Relaxed surfaces of K3Ir2H9 (R-3c)

Miller indices refer to the conventional cell with roughly a = 9.5 Å, c = 15.6 Å. A slab's termination, or an adsorbate's site, needn't be the most stable one. Unless it was free, the lattice is the bulk crystal's, which may come from another functional.

A (01-12) slab (36 H, 8 Ir and 12 K atoms), relaxed in r2SCAN:
56
Lattice="7.5808 0 0 0 9.534 0 0 0 26.056" pbc="T T F"
H 4.131 5.473 7.77
H 0.34 8.828 7.77
H 1.11 1.027 8.407
H 4.9 3.74 8.407
K 1.094 6.291 8.446
K 4.884 8.01 8.446
H 5.684 5.5 9.202
H 1.894 8.801 9.202
H 6.277 0.622 9.334
H 2.486 4.145 9.334
Ir 4.19 4.884 9.26
Ir 0.4 9.417 9.26
K 3.258 1.615 10.098
K 7.048 3.152 10.098
H 3.25 6.19 10.256
H 7.041 8.111 10.256
H 0.384 0.635 10.978
H 4.174 4.132 10.978
Ir 6.228 0.008 11.072
Ir 2.438 4.759 11.072
H 0.928 5.318 11.15
H 4.718 8.983 11.15
H 5.515 1.27 11.782
H 1.725 3.497 11.782
K 5.308 6.417 12.173
K 1.517 7.884 12.173
H 2.421 5.296 12.59
H 6.211 9.005 12.59
H 2.608 0.529 13.466
H 6.398 4.238 13.466
K 7.302 1.65 13.883
K 3.512 3.117 13.883
H 7.095 6.037 14.274
H 3.304 8.264 14.274
H 4.101 0.551 14.906
H 0.311 4.216 14.906
Ir 6.381 4.775 14.984
Ir 2.591 9.526 14.984
H 4.645 5.402 15.078
H 0.855 8.899 15.078
H 1.778 1.423 15.8
H 5.569 3.344 15.8
K 1.771 6.382 15.958
K 5.561 7.919 15.958
H 6.333 5.389 16.722
H 2.542 8.912 16.722
Ir 0.839 0.117 16.796
Ir 4.629 4.65 16.796
H 6.925 0.733 16.854
H 3.135 4.034 16.854
K 3.935 1.524 17.61
K 0.145 3.243 17.61
H 3.919 5.794 17.649
H 0.129 8.507 17.649
H 0.898 0.706 18.286
H 4.689 4.061 18.286

A (11-20) slab (54 H, 12 Ir and 18 K atoms), relaxed in r2SCAN:
84
Lattice="7.5808 0 0 3.1712 11.3544 0 0 0 28.3294" pbc="T T F"
K 2.538 6.558 7.95
K 6.009 10.473 7.95
K 6.478 2.839 8.04
H 8.064 8.516 7.99
H 1.049 1.17 8.217
H 4.327 4.507 8.217
H 3.524 2.026 8.686
H 1.852 3.651 8.686
H 7.183 6.132 8.716
H 5.715 7.548 8.7
H 2.832 9.484 8.7
H 8.945 10.899 8.716
Ir 7.188 7.608 9.349
Ir 8.94 9.423 9.349
Ir 1.808 1.942 9.405
Ir 3.568 3.735 9.405
H 1.812 0.454 10.02
H 7.914 1.893 10.047
H 5.043 3.784 10.047
H 3.564 5.223 10.02
H 8.902 7.694 10.06
H 7.226 9.337 10.06
H 6.424 6.822 10.531
H 9.704 10.209 10.531
H 2.688 2.839 10.768
K 4.274 8.516 10.923
K 4.714 0.88 11.033
K 8.243 4.797 11.033
K 0.94 0.927 12.563
K 4.436 4.75 12.563
K 8.064 8.516 12.591
H 6.478 2.839 12.812
H 2.662 6.833 12.952
H 5.885 10.199 12.952
H 5.131 7.701 13.469
H 3.416 9.331 13.469
H 5.629 0.432 13.585
H 4.122 1.863 13.572
H 1.254 3.815 13.572
H 7.328 5.246 13.585
Ir 5.611 1.927 14.178
Ir 7.346 3.751 14.178
Ir 3.406 7.604 14.152
Ir 5.141 9.428 14.152
H 3.424 6.109 14.744
H 5.123 10.923 14.744
H 9.498 7.54 14.757
H 6.63 9.492 14.757
H 7.336 2.024 14.861
H 5.621 3.653 14.861
H 4.867 1.155 15.378
H 8.09 4.522 15.378
H 4.274 8.516 15.517
K 2.688 2.839 15.738
K 6.316 6.604 15.766
K 9.812 10.427 15.766
K 2.509 6.557 17.296
K 6.038 10.475 17.296
K 6.478 2.839 17.406
H 8.064 8.516 17.561
H 1.048 1.145 17.799
H 4.328 4.532 17.799
H 3.526 2.017 18.269
H 1.85 3.66 18.269
H 7.188 6.131 18.309
H 5.709 7.57 18.282
H 2.838 9.461 18.282
H 8.94 10.9 18.309
Ir 7.184 7.619 18.924
Ir 8.944 9.412 18.924
Ir 1.812 1.931 18.981
Ir 3.564 3.746 18.981
H 1.807 0.455 19.613
H 7.92 1.87 19.629
H 5.037 3.807 19.629
H 3.569 5.222 19.613
H 8.9 7.703 19.643
H 7.228 9.328 19.643
H 6.425 6.847 20.113
H 9.703 10.184 20.113
H 2.688 2.839 20.34
K 4.274 8.516 20.289
K 4.743 0.881 20.38
K 8.214 4.796 20.38

A (11-26) slab (90 H, 20 Ir and 30 K atoms), relaxed in r2SCAN with the first 70 atoms held:
140
Lattice="12.1806 0 0 4.7181 14.7311 0 0 0 29.9468" pbc="T T F"
H 8.147 12.214 12.161
H 7.195 14.059 12.153
H 5.853 2.954 12.354
H 10.508 7.082 12.359
H 9.438 9.193 12.359
H 12.868 2.275 12.637
H 11.943 4.134 12.645
H 15.162 12.682 12.728
H 14.237 14.541 12.736
H 5.487 7.623 13.014
H 4.417 9.735 13.014
H 9.072 13.863 13.02
H 7.73 2.758 13.22
H 6.778 4.603 13.212
H 11.577 8.95 13.342
K 3.257 1.65 13.421
H 1.639 3.905 13.504
K 13.04 6.55 13.463
K 10.508 11.549 13.463
Ir 3.879 8.135 13.791
Ir 9.969 8.135 13.791
Ir 6.328 3.206 13.869
Ir 12.418 3.206 13.869
K 9.347 4.791 14.197
H 8.568 7.437 14.156
K 6.95 9.691 14.239
K 16.598 14.523 14.197
H 10.81 2.391 14.318
H 3.429 6.738 14.448
H 14.658 8.584 14.44
H 5.79 1.606 14.646
H 4.72 3.718 14.646
H 5.853 12.21 14.64
H 12.868 11.531 14.924
H 11.943 13.39 14.932
H 10.444 7.207 15.015
H 9.519 9.066 15.023
H 0.769 2.148 15.301
H 11.88 4.26 15.301
H 4.354 8.387 15.307
H 7.73 12.013 15.507
H 6.778 13.859 15.499
H 6.859 3.475 15.629
K 8.322 1.075 15.749
K 5.79 6.074 15.749
K 15.438 10.906 15.708
H 13.82 13.16 15.79
Ir 5.251 2.66 16.077
Ir 11.341 2.66 16.077
Ir 6.328 12.461 16.156
Ir 12.418 12.461 16.156
H 3.85 1.961 16.443
K 2.232 4.216 16.525
K 11.88 9.048 16.484
K 9.347 14.047 16.484
H 10.81 11.647 16.605
H 10.892 1.263 16.735
H 9.94 3.108 16.727
H 13.316 6.734 16.927
H 5.79 10.862 16.932
H 4.72 12.973 16.932
H 8.15 6.056 17.211
H 7.225 7.915 17.219
H 5.726 1.731 17.302
H 4.801 3.59 17.31
H 11.816 2.912 17.593
H 12.949 11.404 17.588
H 11.88 13.515 17.588
H 3.012 6.538 17.794
H 14.24 8.383 17.786
H 15.307 14.112 7.798
H 4.539 0.178 7.995
H 10.169 13.141 8.073
K 12.831 13.098 8.548
H 4.881 13.67 8.551
H 11.532 0.9 8.67
H 6.292 0.175 8.888
K 2.022 0.613 9.011
Ir 9.702 14.085 9.281
Ir 15.779 14.235 9.308
K 9.24 10.811 9.717
H 8.084 13.228 9.792
H 10.562 8.366 10.059
H 15.17 12.611 10.055
H 9.445 0.016 10.162
H 5.386 7.715 10.342
H 4.485 9.512 10.323
H 4.359 0.451 10.691
H 10.205 13.084 10.812
H 12.385 8.157 10.886
H 11.518 10.042 10.878
K 5.522 12.036 11.096
H 16.3 14.388 11.143
K 10.62 2.16 11.189
H 6.371 9.384 11.179
K 7.972 7.249 11.259
Ir 8.596 13.604 11.499
Ir 14.687 13.625 11.499
Ir 4.984 8.658 11.577
Ir 11.032 8.669 11.563
K 14.106 10.235 11.736
H 13.269 12.914 11.813
K 6.906 0.377 11.888
K 4.391 5.348 12.047
H 3.364 7.868 12.033
K 1.098 0.518 17.9
H 6.843 12.729 17.914
K 10.763 5.489 18.059
H 9.119 7.683 18.134
K 8.282 10.362 18.211
Ir 7.7 6.972 18.448
Ir 13.791 6.993 18.448
Ir 5.223 11.938 18.37
Ir 11.356 11.928 18.384
K 14.416 13.348 18.688
K 7.05 3.706 18.758
H 6.087 6.209 18.804
H 3.836 11.213 18.767
K 4.685 8.561 18.85
H 12.183 7.513 19.135
H 10.87 10.555 19.069
H 10.003 12.44 19.061
H 13.31 5.415 19.256
H 5.722 11.085 19.624
H 4.821 12.882 19.605
H 8.224 5.85 19.785
H 7.217 7.986 19.892
H 11.826 12.231 19.888
H 14.304 7.368 20.155
K 13.148 9.786 20.23
Ir 6.608 6.362 20.639
Ir 12.685 6.512 20.666
K 3.467 5.252 20.936
H 11.378 5.69 21.059
H 6.138 4.966 21.277
H 5.326 6.927 21.396
K 9.557 7.499 21.399
H 12.218 7.456 21.873
H 13.13 5.688 21.952
H 7.081 6.485 22.149

A (10-14) slab (54 H, 12 Ir and 18 K atoms), relaxed in r2SCAN with the first 36 atoms held:
84
Lattice="9.534 0 0 0 12.1806 0 0 0 27.7235" pbc="T T F"
H 5.966 5.403 11.751
H 3.568 11.493 11.751
H 8.943 3.613 11.988
H 0.591 9.703 11.988
H 4.176 4.451 12.202
H 5.358 10.541 12.202
H 1.199 2.661 12.439
H 8.335 8.752 12.439
K 6.385 2.833 12.663
Ir 4.767 5.853 12.725
K 3.149 8.923 12.663
Ir 4.767 11.943 12.725
H 8.926 1.736 12.877
H 0.608 7.827 12.877
H 4.084 1.37 13.355
H 5.45 7.461 13.355
K 1.532 0.301 13.862
H 6.134 0.301 13.862
H 3.401 6.391 13.862
K 8.002 6.391 13.862
H 5.45 5.321 14.368
H 4.084 11.412 14.368
H 0.608 4.955 14.847
H 8.926 11.046 14.847
Ir 4.767 0.839 14.999
Ir 4.767 6.929 14.999
K 3.149 3.859 15.061
K 6.385 9.949 15.061
H 8.335 4.03 15.284
H 1.199 10.121 15.284
H 5.358 2.241 15.522
H 4.176 8.331 15.522
H 0.591 3.079 15.735
H 8.943 9.169 15.735
H 3.568 1.289 15.972
H 5.966 7.379 15.972
H 9.102 1.584 7.748
H 0.432 7.674 7.748
H 1.261 0.657 8.232
H 8.273 6.747 8.232
H 0.663 5.921 8.6
H 8.871 12.011 8.6
K 8.414 4.087 8.66
K 1.12 10.177 8.66
Ir 0.06 1.122 9.188
Ir 9.474 7.212 9.188
H 0.774 2.735 9.893
H 8.76 8.825 9.893
H 8.2 1.737 10.305
H 1.334 7.827 10.305
K 3.126 1.588 10.401
K 6.408 7.678 10.401
H 0.67 0.603 10.912
H 8.864 6.694 10.912
H 5.381 0.246 11.321
H 4.153 6.337 11.321
Ir 0.009 2.213 11.462
K 1.559 5.284 11.514
Ir 9.525 8.303 11.462
K 7.975 11.374 11.514
K 7.975 1.408 16.21
K 1.559 7.498 16.21
Ir 9.525 4.479 16.261
Ir 0.009 10.569 16.261
H 5.381 0.355 16.403
H 4.153 6.445 16.403
H 8.864 6.088 16.812
H 0.67 12.179 16.812
K 6.408 5.104 17.323
K 3.126 11.194 17.323
H 1.334 4.955 17.418
H 8.2 11.045 17.418
H 8.76 3.957 17.831
H 0.774 10.047 17.831
Ir 9.474 5.57 18.536
Ir 0.06 11.66 18.536
H 8.871 0.771 19.124
K 1.12 2.605 19.064
H 0.663 6.861 19.124
K 8.414 8.695 19.064
H 8.273 6.035 19.492
H 1.261 12.125 19.492
H 0.432 5.108 19.975
H 9.102 11.198 19.975

A (10-11) slab (36 H, 8 Ir and 12 K atoms), relaxed in r2SCAN:
56
Lattice="7.5808 0 0 -1.5856 7.4132 0 0 0 30.5157" pbc="T T F"
H 1.125 5.99 7.888
K 4.805 0.089 8.783
H 0.376 4.369 8.762
H -1.318 6.409 8.776
Ir 0.403 5.872 9.304
H 1.884 0.265 9.842
H 1.88 5.409 9.766
H 7.007 1.19 9.914
K 5.174 4.126 9.929
Ir -1.405 7.253 10.395
H -0.54 5.741 10.941
H 4.687 6.852 10.885
K 1.215 3 10.955
H 4.12 2.007 11.396
H 0.162 0.62 11.813
H 5.652 3.1 12.334
H 3.284 4.333 12.393
K 1.443 6.971 12.356
Ir 4.158 2.76 12.826
H 4.902 1.391 13.229
H 2.446 2.382 13.424
K 5.26 6.028 13.441
H 0.948 4.585 13.647
Ir 2.437 4.137 14.039
H 4.182 3.613 14.459
K -0.488 2.454 14.575
H 2.456 5.656 14.566
H -0.47 7.318 15.056
H 1.709 3.942 15.46
K 3.312 1.393 15.941
H 6.364 5.604 15.95
H 6.223 0.234 16.056
Ir -1.199 7.123 16.476
H 0.291 6.675 16.869
H 0.378 1.465 17.091
K 3.559 5.233 17.075
H 5.503 2.456 17.286
Ir 6.247 1.087 17.689
H 5.536 6.927 18.123
H 4.753 0.747 18.181
K -0.204 4.29 18.159
H 2.662 3.227 18.702
H 6.285 1.84 19.119
K 1.609 0.847 19.56
H 4.132 4.408 19.631
H 1.778 5.519 19.574
Ir 2.643 4.007 20.121
H 3.398 2.657 20.602
K 3.645 7.134 20.587
H 0.94 3.582 20.673
H -0.642 5.851 20.75
Ir 0.836 5.388 21.212
K 5.6 3.758 21.733
H 2.557 4.851 21.739
H 0.863 6.891 21.754
H 0.114 5.27 22.627

A (01-12) slab (54 H, 12 Ir and 18 K atoms), relaxed in r2SCAN with the first 36 atoms held:
84
Lattice="7.5808 0 0 0 9.534 0 0 0 31.7332" pbc="T T F"
K 5.342 6.385 12.116
K 1.551 7.916 12.116
H 2.462 5.358 12.599
H 6.253 8.943 12.599
H 2.567 0.591 13.457
H 6.357 4.176 13.457
K 7.268 1.618 13.94
K 3.478 3.149 13.94
H 7.122 5.966 14.181
H 3.331 8.335 14.181
H 4.074 0.608 14.885
H 0.284 4.159 14.885
Ir 2.587 0 14.953
Ir 6.377 4.767 14.953
H 4.653 5.45 15.053
H 0.862 8.851 15.053
H 1.722 1.367 15.867
H 5.512 3.401 15.867
K 1.722 6.299 15.867
K 5.512 8.002 15.867
H 6.371 5.45 16.68
H 2.581 8.851 16.68
Ir 0.857 0 16.78
H 6.95 0.608 16.848
H 3.159 4.159 16.848
Ir 4.647 4.767 16.78
H 3.902 5.966 17.552
H 0.112 8.335 17.552
K 3.756 1.618 17.793
K 7.547 3.149 17.793
H 0.877 0.591 18.276
H 4.667 4.176 18.276
H 0.981 5.358 19.134
H 4.771 8.943 19.134
K 5.682 6.385 19.617
K 1.892 7.916 19.617
H 4.123 5.451 7.766
H 0.333 8.85 7.766
H 1.096 1.047 8.419
H 4.887 3.72 8.419
K 1.094 6.292 8.442
K 4.884 8.009 8.442
H 5.681 5.484 9.187
H 1.89 8.817 9.187
Ir 4.184 4.877 9.261
Ir 0.394 9.424 9.261
H 6.263 0.621 9.361
H 2.473 4.146 9.361
K 3.258 1.617 10.143
K 7.048 3.15 10.143
H 3.258 6.2 10.244
H 7.049 8.101 10.244
H 0.383 0.628 10.985
H 4.174 4.139 10.985
Ir 2.446 4.784 11.089
Ir 6.236 9.517 11.089
H 0.938 5.348 11.173
H 4.728 8.953 11.173
H 5.521 1.229 11.825
H 1.731 3.538 11.825
H 5.503 1.229 19.908
H 1.712 3.538 19.908
Ir 0.997 4.784 20.644
H 2.506 5.348 20.561
H 6.296 8.953 20.561
Ir 4.788 9.517 20.644
H 3.06 0.628 20.748
H 6.85 4.139 20.748
H 0.185 6.2 21.49
H 3.975 8.101 21.49
K 0.186 1.617 21.59
K 3.976 3.15 21.59
H 4.761 0.621 22.372
H 0.971 4.146 22.372
Ir 6.84 4.877 22.472
H 5.344 5.484 22.546
H 1.553 8.817 22.546
Ir 3.049 9.424 22.472
H 2.347 1.047 23.314
H 6.137 3.72 23.314
K 2.349 6.292 23.291
K 6.14 8.009 23.291
H 6.901 5.451 23.967
H 3.111 8.85 23.967
